Relaxed structures from a DFT study of these cases:
- bis(2,4-dimethylpentadienyl)ruthenium adsorbed on amorphous WO3 with 4.1 OH per nm² (a model of tungsten's native oxide)
- the reaction O-H* + Ru(dmpd)2 → O-Ru(dmpd)* + Hdmpd (Ru(dmpd)2 = bis(2,4-dimethylpentadienyl)ruthenium) on amorphous WO3 with 4.1 OH per nm² (a model of tungsten's native oxide)
- the reaction Ru(dmpd)2 → C14H21Ru* + H* (by C-H scission; Ru(dmpd)2 = bis(2,4-dimethylpentadienyl)ruthenium) on amorphous WO3 with 4.1 OH per nm² (a model of tungsten's native oxide)

They can include metastable forms and reference structures, such as a clean host or a free molecule. Learned potentials proposed many of the starting structures, and made any amorphous part.

A slab (C14H28O75RuW24), relaxed in r2SCAN+rVV10 with the first 41 atoms held:
142
Lattice="13 0 0 -6.5 11.2583 0 0 0 35" pbc="T T F"
O 9.265 6.312 6
O 4.03 7.802 6.834
O 5.082 1.396 6.901
O 6.802 7.093 6.996
W 8.525 6.497 7.505
O 9.619 2.319 7.848
W 5.19 7.299 7.954
O -4.59 11.031 8.09
O 8.461 4.839 8.161
O -3.351 7.589 8.39
W 5.209 1.922 8.495
O -0.436 8.037 8.542
O 4.078 3.421 8.591
O 6.772 2.964 8.651
O 0 2.267 8.779
O 4.562 5.848 8.786
O 1.914 5.646 9.039
W 8.707 3.062 9.056
O 5.324 8.605 9.173
O 6.236 0.538 9.312
O -2.498 9.728 9.434
O 3.776 1.086 9.534
O 7.17 6.813 9.628
W -1.751 8.041 9.59
W 3.144 4.679 9.686
W -3.952 10.958 9.659
O -5.116 9.355 10.006
O -2.032 6.262 10.066
O 8.383 1.628 10.191
O 9.856 3.882 10.182
O 2.038 3.284 10.321
W 0.402 2.379 10.408
O 1.269 0.734 10.642
O -0.513 4.042 10.75
W 6.707 8.163 10.662
W 7.045 0.512 11.014
O 11.819 1.503 11.228
O 2.555 7.682 11.188
O 1.342 10.29 11.179
O 3.686 5.254 11.292
O -0.996 8.367 11.286
O 5.678 9.831 11.311
W -1.932 4.94 11.447
O 5.252 7.304 11.638
O 5.389 0.156 11.756
O -3.493 10.384 11.772
O 9.224 5.716 11.978
O 7.723 7.859 12.197
W 5.115 11.235 12.214
O -0.998 6.107 12.43
W 3.572 7.043 12.377
O 7.247 1.675 12.519
O 3.251 1.684 12.575
O 3.455 10.987 12.711
O 10.644 3.746 12.781
W 3.878 0.149 12.936
O 0.56 2.72 12.862
W -0.716 8.186 13.171
W 8.782 6.774 13.348
O -2.718 7.712 13.299
O 1.009 8.786 13.307
O 2.313 6.058 13.52
O 3.576 8.464 13.57
O -1.388 9.692 13.732
O 6.111 11.219 13.66
O 7.233 5.896 14.047
O 4.617 5.852 14.091
O 5.284 0.947 14.23
W 6.786 1.899 14.332
O 8.654 2.866 14.415
O 6.097 3.498 14.375
W 2.366 9.797 14.399
O 7.933 0.053 14.452
W 0.709 3.193 14.531
O 2.558 3.559 14.453
O 9.69 5.452 14.535
O -3.743 10.944 14.492
O 11.016 1.833 14.73
W 10.189 3.682 14.703
H -0.768 6.203 14.693
O -0.543 7.151 14.737
O -0.808 4.204 14.761
O -4.709 8.182 14.862
W 3.03 5.299 15.104
O 3.959 10.491 15.299
W 6.063 5.515 15.433
O 0.483 1.732 15.52
W -4.634 9.805 15.593
W 11.778 0.461 15.68
O 1.8 9.033 15.834
O 1.287 4.681 15.988
H 2.225 7.591 16.137
O 6.711 10.418 16.077
O 7.062 1.821 16.238
O 4.401 4.671 16.153
O 2.77 6.754 16.177
O 6.045 6.993 16.265
H 0.666 5.272 16.443
O 10.193 3.706 16.534
H 7.606 1.124 16.618
H 7.216 3.581 16.641
O 7.122 4.558 16.631
H -2.093 6.94 16.69
O -3.722 9.677 17.021
H 9.406 5.998 17.051
H -0.344 7.286 17.138
H -2.329 4.259 17.224
O 11.389 0.882 17.278
C -2.726 6.51 17.454
H 0.084 3.574 17.701
C -0.022 6.965 18.12
H 1.041 6.74 18.181
C -0.607 3.691 18.529
H -1.321 2.882 18.57
C -2.99 7.217 18.664
H 1.886 4.651 18.815
H 8.015 6.435 18.835
H 8.13 8.186 18.762
Ru -1.506 5.624 19.064
C 8.599 7.29 19.176
C -0.558 7.578 19.287
H 10.1 3.262 19.383
C -1.96 7.771 19.462
C 0.001 4.167 19.733
C 9.978 4.239 19.826
C 1.491 4.362 19.789
H 8.943 4.566 19.873
H 1.964 3.411 20.052
H 8.547 7.358 20.264
H 0.683 9.015 20.259
H 1.238 7.36 20.446
C 0.348 7.986 20.417
H -2.27 8.201 20.412
H 1.793 5.104 20.529
C -0.771 4.542 20.86
C -2.194 4.68 20.898
H -0.151 7.938 21.387
H -0.225 4.976 21.694
H 9.282 5.892 21.802
C -2.789 5.396 22.08
H -2.107 6.133 22.506
H 9.967 4.669 22.861

A slab (C14H28O75RuW24), relaxed in r2SCAN+rVV10 with the first 41 atoms held:
142
Lattice="13 0 0 -6.5 11.2583 0 0 0 35" pbc="T T F"
O 9.265 6.312 6
O 4.03 7.802 6.834
O 5.082 1.396 6.901
O 6.802 7.093 6.996
W 8.525 6.497 7.505
O 9.619 2.319 7.848
W 5.19 7.299 7.954
O -4.59 11.031 8.09
O 8.461 4.839 8.161
O -3.351 7.589 8.39
W 5.209 1.922 8.495
O -0.436 8.037 8.542
O 4.078 3.421 8.591
O 6.772 2.964 8.651
O 0 2.267 8.779
O 4.562 5.848 8.786
O 1.914 5.646 9.039
W 8.707 3.062 9.056
O 5.324 8.605 9.173
O 6.236 0.538 9.312
O -2.498 9.728 9.434
O 3.776 1.086 9.534
O 7.17 6.813 9.628
W -1.751 8.041 9.59
W 3.144 4.679 9.686
W -3.952 10.958 9.659
O -5.116 9.355 10.006
O -2.032 6.262 10.066
O 8.383 1.628 10.191
O 9.856 3.882 10.182
O 2.038 3.284 10.321
W 0.402 2.379 10.408
O 1.269 0.734 10.642
O -0.513 4.042 10.75
W 6.707 8.163 10.662
W 7.045 0.512 11.014
O 11.819 1.503 11.228
O 2.555 7.682 11.188
O 1.342 10.29 11.179
O 3.686 5.254 11.292
O -0.996 8.367 11.286
O 5.689 9.833 11.32
W -1.927 4.943 11.455
O 5.27 7.296 11.642
O 5.37 0.181 11.736
O -3.508 10.402 11.768
O 9.245 5.731 12.009
O 7.747 7.866 12.191
W 5.129 11.236 12.23
O -0.995 6.111 12.443
W 3.578 7.036 12.365
O 7.228 1.661 12.519
O 3.242 1.704 12.616
O 3.477 10.956 12.726
O 10.651 3.749 12.791
W 3.873 0.158 12.934
O 0.606 2.868 12.912
W -0.718 8.169 13.177
W 8.751 6.779 13.369
O -2.709 7.673 13.431
O 0.996 8.686 13.355
O 2.378 5.99 13.465
O 3.57 8.436 13.585
O -1.397 9.699 13.649
O 6.135 11.213 13.671
O 7.229 5.869 14.035
O 4.652 5.831 14.105
O 5.284 0.91 14.243
W 6.783 1.874 14.338
O 8.609 2.854 14.325
O 7.937 0.004 14.437
O 6.069 3.461 14.406
W 2.411 9.775 14.452
O -3.746 10.925 14.49
W 0.697 3.264 14.594
O 9.652 5.431 14.598
O 10.941 1.753 14.678
W 10.132 3.67 14.695
O 2.579 3.498 14.781
O -0.559 7.197 14.842
O 8.208 8.194 14.838
O -0.943 4.057 14.891
W 3.087 5.313 15.111
H -1.389 6.787 15.13
O 3.968 10.448 15.339
H 0.476 5.851 15.375
O 0.424 1.771 15.533
O 1.094 5.093 15.516
W 6.096 5.474 15.474
W -4.66 9.805 15.59
W 11.767 0.492 15.684
O 1.8 9 15.862
O 6.713 10.455 16.111
O 7.119 1.789 16.23
O 4.447 4.685 16.201
O 2.898 6.76 16.204
H 2.304 7.561 16.202
O 6.103 6.96 16.291
O 10.007 3.488 16.532
H 7.702 1.114 16.592
H 7.317 3.549 16.637
O 7.195 4.524 16.625
H -1.705 5.792 16.846
O -3.723 9.624 16.997
H -2.186 7.508 17.234
O 11.359 0.97 17.262
H 10.628 3.526 17.279
H -0.555 4.493 17.358
C -2.049 6.492 17.595
H -0.69 9.263 17.744
H 0.952 7.691 18.005
H 8.009 6.682 18.328
C -0.454 4.313 18.417
C -2.967 6.065 18.597
H 0.449 3.764 18.669
H -3.916 7.971 18.849
C -0.862 9.406 18.811
C 8.856 6.915 18.983
C 0.721 7.445 19.036
H -1.927 9.573 18.973
H -0.327 10.315 19.107
C -1.572 4.047 19.28
C -2.754 4.843 19.304
Ru -0.964 6.147 19.461
H 1.582 7.132 19.606
C -0.319 8.247 19.602
H 11.219 2.016 19.884
H 8.545 6.741 20.015
H 9.525 4.598 20.08
C -1.446 2.963 20.317
H -0.406 2.831 20.612
C -0.99 7.905 20.808
H 1.248 6.157 21.123
H -1.853 8.516 21.06
H 10.956 3.167 21.207
C 0.238 5.798 21.261
C -0.827 6.694 21.552
H 0.184 4.831 21.753
H -2.829 6.802 22.372
C -1.857 6.362 22.597
H -1.973 5.281 22.687
H -1.533 6.734 23.573

A slab (C14H28O75RuW24), relaxed in r2SCAN+rVV10 with the first 41 atoms held:
142
Lattice="13 0 0 -6.5 11.2583 0 0 0 35" pbc="T T F"
O 9.265 6.312 6
O 4.03 7.802 6.834
O 5.082 1.396 6.901
O 6.802 7.093 6.996
W 8.525 6.497 7.505
O 9.619 2.319 7.848
W 5.19 7.299 7.954
O -4.59 11.031 8.09
O 8.461 4.839 8.161
O -3.351 7.589 8.39
W 5.209 1.922 8.495
O -0.436 8.037 8.542
O 4.078 3.421 8.591
O 6.772 2.964 8.651
O 0 2.267 8.779
O 4.562 5.848 8.786
O 1.914 5.646 9.039
W 8.707 3.062 9.056
O 5.324 8.605 9.173
O 6.236 0.538 9.312
O -2.498 9.728 9.434
O 3.776 1.086 9.534
O 7.17 6.813 9.628
W -1.751 8.041 9.59
W 3.144 4.679 9.686
W -3.952 10.958 9.659
O -5.116 9.355 10.006
O -2.032 6.262 10.066
O 8.383 1.628 10.191
O 9.856 3.882 10.182
O 2.038 3.284 10.321
W 0.402 2.379 10.408
O 1.269 0.734 10.642
O -0.513 4.042 10.75
W 6.707 8.163 10.662
W 7.045 0.512 11.014
O 11.819 1.503 11.228
O 2.555 7.682 11.188
O 1.342 10.29 11.179
O 3.686 5.254 11.292
O -0.996 8.367 11.286
O 5.698 9.835 11.323
W -1.935 4.932 11.452
O 5.279 7.298 11.641
O 5.377 0.186 11.757
O -3.505 10.404 11.792
O 9.246 5.739 12.027
O 7.762 7.881 12.183
W 5.141 11.238 12.232
O -1.009 6.105 12.443
W 3.581 7.043 12.367
O 7.249 1.678 12.496
O 3.258 1.691 12.649
O 3.491 10.963 12.719
O 10.607 3.736 12.776
O 0.639 2.813 12.856
W 3.888 0.144 12.96
W -0.713 8.155 13.181
W 8.741 6.808 13.361
O 1.002 8.656 13.363
O 2.366 6.012 13.466
O -2.711 7.682 13.453
O 3.582 8.449 13.574
O -1.372 9.696 13.655
O 6.14 11.211 13.686
O 7.256 5.866 14.034
O 4.653 5.862 14.094
O 5.318 0.938 14.267
W 6.8 1.927 14.315
O 6.065 3.509 14.29
O 8.621 2.872 14.393
O 1.431 11.24 14.382
W 0.723 3.256 14.533
W 2.401 9.774 14.452
O -3.693 10.921 14.549
O 9.68 5.446 14.65
O 10.96 1.772 14.664
O 2.604 3.517 14.686
W 10.163 3.706 14.712
O -0.899 4.088 14.757
O -0.568 7.164 14.839
O 8.145 8.232 14.782
W 3.089 5.318 15.095
H -1.386 6.69 15.055
O 3.972 10.467 15.345
H 0.489 5.793 15.431
O 0.441 1.791 15.504
W 6.1 5.465 15.455
O 1.114 5.043 15.558
W -4.668 9.801 15.605
W 11.765 0.498 15.665
O 1.8 9.011 15.871
O 6.719 10.497 16.143
O 7.102 1.808 16.208
O 4.45 4.678 16.168
O 2.885 6.755 16.206
H 2.296 7.561 16.207
O 6.118 6.942 16.287
H 7.216 3.482 16.613
O 10.203 3.514 16.558
O 7.159 4.471 16.598
H 6.486 1.277 16.752
H 3.313 2.116 16.842
H 4.446 0.688 16.934
O -3.756 9.483 16.996
H 10.543 2.747 17.061
O 11.348 1.066 17.229
H 1.952 2.906 17.739
C 2.965 2.511 17.787
C 4.834 0.416 17.906
H -1.348 10.638 17.969
H 1.068 0.037 18.462
C 5.56 1.337 18.742
C 3.848 3.209 18.661
H 3.758 5.342 18.68
H 7.678 1.052 18.848
H 0.13 2.131 18.827
C 5.122 2.664 19.003
C 3.436 4.503 19.305
C 1.671 0.034 19.365
Ru 3.497 1.207 19.443
H 2.35 4.561 19.389
C 6.794 0.859 19.464
H 0.251 11.042 19.634
H 5.716 3.231 19.716
H -4.649 10.3 19.748
C 0.329 2.116 19.898
C 1.438 1.153 20.225
H 0.537 3.131 20.241
H 3.874 4.631 20.296
H 6.939 1.365 20.419
H -0.592 1.776 20.38
H -3.214 10.108 20.856
C -2.538 10.943 20.957
H -1.503 10.65 21.112
C 2.306 1.499 21.294
C 3.562 0.888 21.597
H 2.098 2.444 21.79
H 5.521 1.378 22.323
H 4.338 2.683 22.532
C 4.479 1.602 22.553
H 4.293 1.255 23.574

A slab (C14H28O75RuW24), relaxed in r2SCAN+rVV10 with the first 41 atoms held:
142
Lattice="13 0 0 -6.5 11.2583 0 0 0 35" pbc="T T F"
O 9.265 6.312 6
O 4.03 7.802 6.834
O 5.082 1.396 6.901
O 6.802 7.093 6.996
W 8.525 6.497 7.505
O 9.619 2.319 7.848
W 5.19 7.299 7.954
O -4.59 11.031 8.09
O 8.461 4.839 8.161
O -3.351 7.589 8.39
W 5.209 1.922 8.495
O -0.436 8.037 8.542
O 4.078 3.421 8.591
O 6.772 2.964 8.651
O 0 2.267 8.779
O 4.562 5.848 8.786
O 1.914 5.646 9.039
W 8.707 3.062 9.056
O 5.324 8.605 9.173
O 6.236 0.538 9.312
O -2.498 9.728 9.434
O 3.776 1.086 9.534
O 7.17 6.813 9.628
W -1.751 8.041 9.59
W 3.144 4.679 9.686
W -3.952 10.958 9.659
O -5.116 9.355 10.006
O -2.032 6.262 10.066
O 8.383 1.628 10.191
O 9.856 3.882 10.182
O 2.038 3.284 10.321
W 0.402 2.379 10.408
O 1.269 0.734 10.642
O -0.513 4.042 10.75
W 6.707 8.163 10.662
W 7.045 0.512 11.014
O 11.819 1.503 11.228
O 2.555 7.682 11.188
O 1.342 10.29 11.179
O 3.686 5.254 11.292
O -0.996 8.367 11.286
O 5.687 9.832 11.323
W -1.932 4.935 11.452
O 5.278 7.29 11.637
O 5.368 0.187 11.739
O -3.505 10.403 11.785
O 9.243 5.736 12.03
O 7.752 7.886 12.194
W 5.126 11.237 12.226
O -1.006 6.109 12.441
W 3.581 7.038 12.364
O 7.261 1.639 12.516
O 3.243 1.696 12.633
O 3.475 10.965 12.73
O 10.629 3.74 12.776
W 3.886 0.155 12.949
O 0.641 2.829 12.856
W -0.71 8.164 13.176
W 8.745 6.81 13.362
O -2.711 7.691 13.431
O 1.007 8.67 13.351
O 2.378 6.005 13.475
O 3.596 8.449 13.565
O -1.371 9.701 13.657
O 6.127 11.221 13.673
O 7.261 5.872 14.048
O 4.659 5.851 14.106
O 5.305 0.936 14.238
W 6.796 1.914 14.337
O 8.627 2.903 14.335
O 6.079 3.504 14.304
W 2.418 9.776 14.44
O 1.425 11.234 14.438
W 0.722 3.257 14.536
O -3.707 10.922 14.534
O 9.695 5.465 14.649
O 10.946 1.776 14.673
O 2.602 3.498 14.721
W 10.156 3.715 14.703
O -0.9 4.082 14.776
O -0.571 7.168 14.832
O 8.184 8.217 14.823
H -1.38 6.668 15.025
W 3.101 5.305 15.105
O 3.971 10.468 15.348
H 0.495 5.802 15.409
O 0.435 1.783 15.498
O 1.116 5.049 15.542
W 6.105 5.46 15.467
W -4.669 9.81 15.605
W 11.764 0.508 15.666
O 1.836 8.956 15.839
O 6.706 10.486 16.116
O 7.095 1.861 16.189
O 4.456 4.65 16.18
O 2.9 6.727 16.234
H 2.344 7.559 16.178
O 6.111 6.936 16.301
H -0.102 10.234 16.442
H 7.239 3.485 16.594
O 10.162 3.517 16.552
O 7.176 4.476 16.607
H 5.122 0.187 16.845
H 7.092 1.165 16.912
O -3.78 9.567 17.03
H 10.505 2.768 17.074
O 11.356 1.057 17.237
C -0.673 10.719 17.228
H -1.714 7.94 17.602
H 0.031 8.152 17.559
H 4.732 1.546 18.005
C -0.863 8.36 18.147
C -1.082 9.839 18.282
H 9.242 1.186 18.384
H 1.952 9.076 18.42
H 2.871 10.635 18.403
H 8.114 2.596 18.464
C 8.355 1.605 18.837
C 2.071 10.065 18.851
C 5.125 1.499 19.01
Ru 6.799 0.091 19.09
H -0.797 7.852 19.11
H 5.229 2.476 19.474
C -1.644 10.326 19.485
C 4.796 0.434 19.894
C 8.107 1.445 20.238
C 1.758 10.172 20.231
H -1.851 9.585 20.254
H 1.072 8.146 20.398
H 7.102 3.334 20.459
C 8.136 0.181 20.877
C 1.443 8.944 21.04
C 7.695 2.639 21.055
C 4.466 0.716 21.335
H 3.384 0.839 21.443
H 8.592 3.179 21.372
H 2.359 8.575 21.513
H 4.929 1.647 21.661
H 0.711 9.138 21.825
H 7.83 0.163 21.92
H 7.134 2.365 21.949
H -1.718 11.169 21.999

A slab (C14H28O75RuW24), relaxed in r2SCAN+rVV10 with the first 41 atoms held:
142
Lattice="13 0 0 -6.5 11.2583 0 0 0 35" pbc="T T F"
O 9.265 6.312 6
O 4.03 7.802 6.834
O 5.082 1.396 6.901
O 6.802 7.093 6.996
W 8.525 6.497 7.505
O 9.619 2.319 7.848
W 5.19 7.299 7.954
O -4.59 11.031 8.09
O 8.461 4.839 8.161
O -3.351 7.589 8.39
W 5.209 1.922 8.495
O -0.436 8.037 8.542
O 4.078 3.421 8.591
O 6.772 2.964 8.651
O 0 2.267 8.779
O 4.562 5.848 8.786
O 1.914 5.646 9.039
W 8.707 3.062 9.056
O 5.324 8.605 9.173
O 6.236 0.538 9.312
O -2.498 9.728 9.434
O 3.776 1.086 9.534
O 7.17 6.813 9.628
W -1.751 8.041 9.59
W 3.144 4.679 9.686
W -3.952 10.958 9.659
O -5.116 9.355 10.006
O -2.032 6.262 10.066
O 8.383 1.628 10.191
O 9.856 3.882 10.182
O 2.038 3.284 10.321
W 0.402 2.379 10.408
O 1.269 0.734 10.642
O -0.513 4.042 10.75
W 6.707 8.163 10.662
W 7.045 0.512 11.014
O 11.819 1.503 11.228
O 2.555 7.682 11.188
O 1.342 10.29 11.179
O 3.686 5.254 11.292
O -0.996 8.367 11.286
O 5.678 9.839 11.299
W -1.928 4.939 11.44
O 5.268 7.306 11.641
O 5.394 0.148 11.763
O -3.487 10.376 11.783
O 9.237 5.715 12.03
O 7.745 7.877 12.202
W 5.127 11.237 12.216
O -0.996 6.108 12.42
W 3.573 7.043 12.379
O 7.25 1.683 12.51
O 3.257 1.67 12.584
O 3.466 10.983 12.715
O 0.579 2.702 12.811
O 10.65 3.729 12.771
W 3.885 0.137 12.948
W -0.701 8.184 13.167
O -2.702 7.699 13.346
O 1.023 8.804 13.292
W 8.767 6.809 13.36
O 2.319 6.086 13.524
O 3.601 8.476 13.557
O -1.376 9.682 13.746
O 6.139 11.184 13.655
O 4.628 5.85 14.096
O 7.263 5.89 14.07
O 5.304 0.948 14.229
W 6.805 1.904 14.326
O 7.946 0.064 14.441
O 8.672 2.896 14.386
O 6.11 3.501 14.378
O 2.578 3.584 14.362
W 2.378 9.806 14.371
W 0.737 3.19 14.479
O -3.726 10.939 14.517
O 11.065 1.828 14.622
O 9.717 5.453 14.622
W 10.207 3.716 14.674
O -0.763 4.219 14.701
H -0.673 6.177 14.666
O -0.477 7.133 14.705
O 8.263 8.202 14.862
W 3.033 5.29 15.107
O 3.97 10.525 15.307
W 6.064 5.506 15.444
O 0.524 1.727 15.465
W 11.787 0.494 15.634
W -4.656 9.82 15.61
O 1.845 9.044 15.814
O 1.338 4.6 16
O 6.694 10.456 16.103
O 7.085 1.818 16.233
O 4.401 4.66 16.155
O 2.746 6.737 16.177
H 2.195 7.566 16.17
O 6.039 6.988 16.267
O 10.318 3.532 16.526
H 0.734 5.171 16.52
H 7.525 1.055 16.622
O 7.116 4.547 16.642
H 7.207 3.57 16.662
H -0.753 6.567 16.844
H -0.877 8.366 16.752
H 10.675 2.754 17.005
O -3.768 9.665 17.044
O 11.376 1.088 17.194
C -0.77 8.894 17.686
H -1.243 9.87 17.683
H -1.147 5.084 17.828
C -0.666 6.057 17.79
H -3.761 6.92 18.257
H 1.796 10.404 18.388
C 0.412 8.797 18.479
H 9.707 4.719 18.735
C 0.439 6.262 18.67
H 1.845 4.654 18.861
C 0.994 7.563 18.877
C 1.01 10.049 19.064
H 0.259 10.835 19.148
C -3.339 7.317 19.176
Ru -1.186 7.537 19.333
C 1.032 5.109 19.436
H -3.811 8.23 19.501
H 0.282 4.335 19.605
H 1.824 7.627 19.576
C 9.878 4.875 19.8
H 1.467 9.889 20.041
H -2.309 4.226 20.132
C -2.863 6.329 20.093
H 8.966 4.567 20.321
H 1.437 5.423 20.398
H -2.854 9.307 20.633
C -1.808 9.065 20.755
H -1.175 9.938 20.891
C -2.005 6.63 21.187
C -1.396 7.895 21.456
H -1.609 5.776 21.731
H 0.452 8.722 22.164
C -0.258 7.942 22.439
H 0.273 6.991 22.501
H -0.636 8.185 23.437

A slab (C14H28O75RuW24), relaxed in r2SCAN+rVV10 with the first 41 atoms held:
142
Lattice="13 0 0 -6.5 11.2583 0 0 0 35" pbc="T T F"
O 9.265 6.312 6
O 4.03 7.802 6.834
O 5.082 1.396 6.901
O 6.802 7.093 6.996
W 8.525 6.497 7.505
O 9.619 2.319 7.848
W 5.19 7.299 7.954
O -4.59 11.031 8.09
O 8.461 4.839 8.161
O -3.351 7.589 8.39
W 5.209 1.922 8.495
O -0.436 8.037 8.542
O 4.078 3.421 8.591
O 6.772 2.964 8.651
O 0 2.267 8.779
O 4.562 5.848 8.786
O 1.914 5.646 9.039
W 8.707 3.062 9.056
O 5.324 8.605 9.173
O 6.236 0.538 9.312
O -2.498 9.728 9.434
O 3.776 1.086 9.534
O 7.17 6.813 9.628
W -1.751 8.041 9.59
W 3.144 4.679 9.686
W -3.952 10.958 9.659
O -5.116 9.355 10.006
O -2.032 6.262 10.066
O 8.383 1.628 10.191
O 9.856 3.882 10.182
O 2.038 3.284 10.321
W 0.402 2.379 10.408
O 1.269 0.734 10.642
O -0.513 4.042 10.75
W 6.707 8.163 10.662
W 7.045 0.512 11.014
O 11.819 1.503 11.228
O 2.555 7.682 11.188
O 1.342 10.29 11.179
O 3.686 5.254 11.292
O -0.996 8.367 11.286
O 5.622 9.836 11.282
W -1.924 4.961 11.416
O 5.252 7.287 11.65
O 5.388 0.23 11.789
O -3.474 10.456 11.798
O 9.249 5.693 12.079
O 7.711 7.862 12.214
W 5.09 11.223 12.207
O -1.024 6.092 12.441
W 3.583 7.025 12.356
O 7.307 1.664 12.552
O 3.413 10.956 12.729
O 3.25 1.741 12.754
O 0.64 2.623 12.774
O 10.675 3.708 12.804
W 3.896 0.18 12.985
W -0.88 8.209 13.211
O -2.714 7.744 13.32
O 2.3 5.986 13.44
W 8.713 6.782 13.387
O 1 8.859 13.359
O 3.597 8.466 13.556
O 6.131 11.115 13.625
O -1.388 9.775 13.802
O 7.185 5.976 14.134
O 4.584 5.95 14.167
W 2.317 9.789 14.227
O 5.31 1.018 14.28
W 6.849 1.897 14.355
O 6.237 3.538 14.42
O 7.919 0.045 14.5
O 8.818 2.717 14.503
W 0.406 2.881 14.468
O -3.757 10.911 14.517
O 11.488 1.957 14.597
W 10.257 3.721 14.637
O 9.662 5.403 14.645
O -0.715 4.291 14.767
H -0.611 6.24 14.787
O -0.461 7.2 14.767
O 1.947 3.761 15.035
O -4.648 8.182 14.953
W 2.962 5.335 15.071
O 3.957 10.66 15.231
W 6.02 5.506 15.519
O 0.656 1.426 15.558
W -4.664 9.819 15.633
W 11.866 0.386 15.696
O 2.013 9.017 15.874
H 1.981 8.029 15.975
O 4.35 4.668 16.142
O 6.598 10.24 16.144
O 2.251 6.447 16.179
O 7.104 1.802 16.279
O 6.035 6.953 16.413
H 7.634 1.073 16.616
O 10.475 3.528 16.565
H 7.186 3.56 16.684
O 7.092 4.534 16.732
H -2.586 7.263 16.667
H 10.558 2.622 16.926
H -1.04 8.118 16.953
H 9.261 5.939 17.144
O -3.772 9.762 17.082
O 11.362 1.038 17.213
H -1.244 4.277 17.175
O -0.543 4.901 17.532
C -3.077 6.735 17.47
C -0.563 7.994 17.912
H 0.52 8.041 17.861
H 1.322 4.175 18.021
C 0.346 4.308 18.494
C -3.435 7.356 18.688
H -0.013 3.329 18.82
H 2.038 6.471 18.768
H 7.501 7.731 18.837
Ru -1.514 6.257 18.888
H 7.898 6.043 19.032
H -1.954 3.592 19.104
C -1.146 8.414 19.125
C 8.228 7.05 19.291
C -2.51 8.135 19.441
H 9.469 4.324 19.609
C -2.449 4.41 19.607
C 0.444 5.321 19.628
C 1.777 6 19.719
H 2.557 5.254 19.913
H 0.742 8.762 20.087
H -0.354 10.133 20.083
C -0.304 9.046 20.197
H 8.201 7.195 20.371
H -2.843 8.435 20.432
H 1.812 6.744 20.513
C -1.855 5.086 20.698
C -0.465 5.446 20.686
H -0.645 8.798 21.203
H -0.15 6.094 21.502
H 9.275 5.635 21.594
C -2.679 5.525 21.875
H -2.325 6.463 22.305
H -2.632 4.758 22.654

A slab (C7H16O75RuW24), relaxed in r2SCAN+rVV10 with the first 41 atoms held:
123
Lattice="13 0 0 -6.5 11.2583 0 0 0 35" pbc="T T F"
O 9.265 6.312 6
O 4.03 7.802 6.834
O 5.082 1.396 6.901
O 6.802 7.093 6.996
W 8.525 6.497 7.505
O 9.619 2.319 7.848
W 5.19 7.299 7.954
O -4.59 11.031 8.09
O 8.461 4.839 8.161
O -3.351 7.589 8.39
W 5.209 1.922 8.495
O -0.436 8.037 8.542
O 4.078 3.421 8.591
O 6.772 2.964 8.651
O 0 2.267 8.779
O 4.562 5.848 8.786
O 1.914 5.646 9.039
W 8.707 3.062 9.056
O 5.324 8.605 9.173
O 6.236 0.538 9.312
O -2.498 9.728 9.434
O 3.776 1.086 9.534
O 7.17 6.813 9.628
W -1.751 8.041 9.59
W 3.144 4.679 9.686
W -3.952 10.958 9.659
O -5.116 9.355 10.006
O -2.032 6.262 10.066
O 8.383 1.628 10.191
O 9.856 3.882 10.182
O 2.038 3.284 10.321
W 0.402 2.379 10.408
O 1.269 0.734 10.642
O -0.513 4.042 10.75
W 6.707 8.163 10.662
W 7.045 0.512 11.014
O 11.819 1.503 11.228
O 2.555 7.682 11.188
O 1.342 10.29 11.179
O 3.686 5.254 11.292
O -0.996 8.367 11.286
O 5.696 9.824 11.367
W -1.935 4.924 11.474
O 5.246 7.288 11.631
O 5.368 0.187 11.74
O -3.506 10.405 11.783
O 9.214 5.728 11.957
O 7.695 7.838 12.2
W 5.104 11.245 12.229
O -1.003 6.12 12.445
W 3.578 7.037 12.362
O 7.227 1.664 12.516
O 3.239 1.685 12.677
O 3.449 10.98 12.728
O 10.648 3.767 12.792
W 3.888 0.137 12.955
O 0.593 2.853 12.952
W -0.719 8.166 13.161
W 8.797 6.757 13.349
O -2.738 7.751 13.297
O 1.003 8.673 13.378
O 2.377 5.984 13.49
O 3.57 8.439 13.585
O 12.559 0.061 13.697
O -1.362 9.707 13.661
O 4.646 5.844 14.117
O 7.248 5.829 14.055
O 5.316 0.922 14.248
W 6.813 1.888 14.334
O 8.604 2.885 14.288
O 6.076 3.472 14.441
O 7.945 0.016 14.466
O 9.718 5.521 14.538
W 2.403 9.772 14.453
O -3.695 10.878 14.537
W 0.675 3.255 14.631
O 2.556 3.498 14.817
W 10.117 3.675 14.809
O -0.67 7.15 14.809
O 10.86 1.812 14.936
O -0.954 4.06 14.916
H -1.441 6.56 14.882
O 8.241 8.156 14.852
W 3.061 5.312 15.129
O 3.973 10.445 15.337
W 6.075 5.478 15.422
H 0.452 5.837 15.411
O 0.387 1.773 15.59
O 1.073 5.087 15.568
W -4.627 9.754 15.616
W 11.767 0.461 15.764
O 1.816 8.997 15.872
O 6.732 10.419 16.072
O 7.126 1.832 16.249
O 4.434 4.679 16.196
O 2.88 6.749 16.242
H 2.305 7.567 16.211
O 6.092 6.947 16.271
O 9.81 3.81 16.542
H 7.715 1.17 16.625
H 7.177 3.487 16.623
O 7.147 4.478 16.718
H -1.757 6.213 17.12
O -3.741 9.545 17.057
O 11.417 0.782 17.393
Ru 8.863 5.064 17.842
C -2.485 6.351 17.917
H -0.848 4.267 18.008
H -2.771 7.384 18.062
H 6.85 6.887 18.537
H 8.503 7.628 18.639
C 7.901 6.737 18.761
C -1.255 4.41 19.01
C -2.385 5.4 18.974
H -1.567 3.438 19.394
H -0.448 4.791 19.643
C 8.184 5.74 19.724
C 9.504 5.179 19.846
H 6.145 5.102 19.885
H 9.584 4.306 20.488
C 7.072 5.04 20.455
H 7.299 3.991 20.648
H 6.898 5.531 21.418
